Relaxed structures from a DFT study of the aqueous equilibrium [WOF5]⁻ + H2O ⇌ [WOF5(OH)]²⁻ + H⁺

They can include metastable forms and fragments. Learned potentials proposed many of the starting structures.

A dissolved species (5 F, 1 H, 2 O and 1 W atoms, charge -2, singlet), relaxed in B3LYP-D4 in a continuum of water:
9
pbc="F F F"
W -0.015 0.236 -0.182
F 1.668 0.595 -1.173
F -1.979 0.091 -0.371
F 1.53 -0.34 0.952
F 0.128 -1.565 -1.083
F -0.518 0.851 -2.01
O -0.75 -0.728 1.409
O -0.055 1.838 0.476
H -0.009 -0.977 1.983

A dissolved species with 12 outer waters (5 F, 25 H, 14 O and 1 W atoms, charge -2, singlet), relaxed in B3LYP-D4 in a continuum of water:
45
pbc="F F F"
W -0.042 -0.251 -1.255
F 1.33 -0.685 -2.633
F -1.87 -0.713 -0.628
F 1.719 0.49 -0.684
F 0.659 -2.016 -0.394
F -0.848 -1.506 -2.535
O -0.255 0.376 0.628
O -0.536 1.183 -2.051
H 0.584 0.585 1.103
O -1.876 -0.85 2.431
H -1.321 -0.376 1.76
H -1.524 -0.569 3.289
O -0.809 -3.272 1.613
H -1.258 -2.472 1.978
H -0.323 -2.919 0.842
O 2.629 -1.824 1.583
H 2.258 -2.458 2.24
H 2.009 -1.883 0.83
O -1.744 2.632 0.863
H -1.189 1.81 0.817
H -1.884 2.792 1.809
O -0.064 4.496 -0.41
H -0.675 3.877 0.045
H 0.798 4.023 -0.414
O 1.48 0.914 -4.861
H 1.436 0.336 -4.072
H 2.168 0.516 -5.415
O -3.721 2.354 -3.108
H -4.631 2.631 -3.287
H -3.747 1.989 -2.189
O 1.923 0.72 2.322
H 1.555 0.689 3.217
H 2.234 -0.205 2.143
O 1.723 -4.164 -1.724
H 1.348 -3.388 -1.258
H 2.245 -4.621 -1.048
O 1.341 -3.626 3.269
H 0.509 -3.54 2.734
H 1.123 -3.242 4.132
O -3.738 1.311 -0.554
H -3.204 0.495 -0.625
H -3.157 1.895 -0.016
O 2.386 3.115 -0.425
H 2.155 2.166 -0.508
H 2.806 3.186 0.446

A dissolved species with 12 outer waters (5 F, 25 H, 14 O and 1 W atoms, charge -2, singlet), relaxed in B3LYP-D4 in a continuum of water:
45
pbc="F F F"
W 1.784 -0.245 -0.609
F 3.488 0.245 -1.45
F 0.033 -1.092 -0.967
F 3.111 0.122 0.831
F 2.521 -2.096 -0.68
F 1.563 -0.47 -2.586
O 0.922 -0.732 1.127
O 1.174 1.385 -0.665
H 1.396 -0.407 1.922
O -3.387 1.02 -2.277
H -4.27 1.235 -1.941
H -2.757 1.462 -1.647
O -1.591 0.384 1.603
H -0.698 0.003 1.435
H -2.201 -0.366 1.418
O 0.979 2.718 1.898
H 0.874 2.334 1.006
H 0.239 3.333 2.008
O -1.357 -4.232 -1.103
H -1.878 -3.504 -1.481
H -1.005 -3.858 -0.267
O 1.597 0.576 3.553
H 0.841 0.331 4.106
H 1.304 1.381 3.067
O 3.781 2.73 1.512
H 3.708 1.784 1.274
H 2.877 2.937 1.823
O -3.051 -1.929 0.976
H -2.233 -2.432 1.185
H -3.016 -1.834 -0.001
O 2.973 3.639 -1.065
H 2.276 2.962 -1.147
H 3.379 3.416 -0.199
O -0.5 -3.055 1.316
H -0.182 -3.554 2.082
H 0.063 -2.24 1.264
O -1.624 2.111 -0.508
H -1.679 1.508 0.278
H -0.698 2.007 -0.795
O -0.574 -1.44 -4.085
H 0.145 -1.116 -3.505
H -1.327 -1.561 -3.478
O -2.488 -1.524 -1.788
H -1.602 -1.283 -1.448
H -2.911 -0.654 -1.992
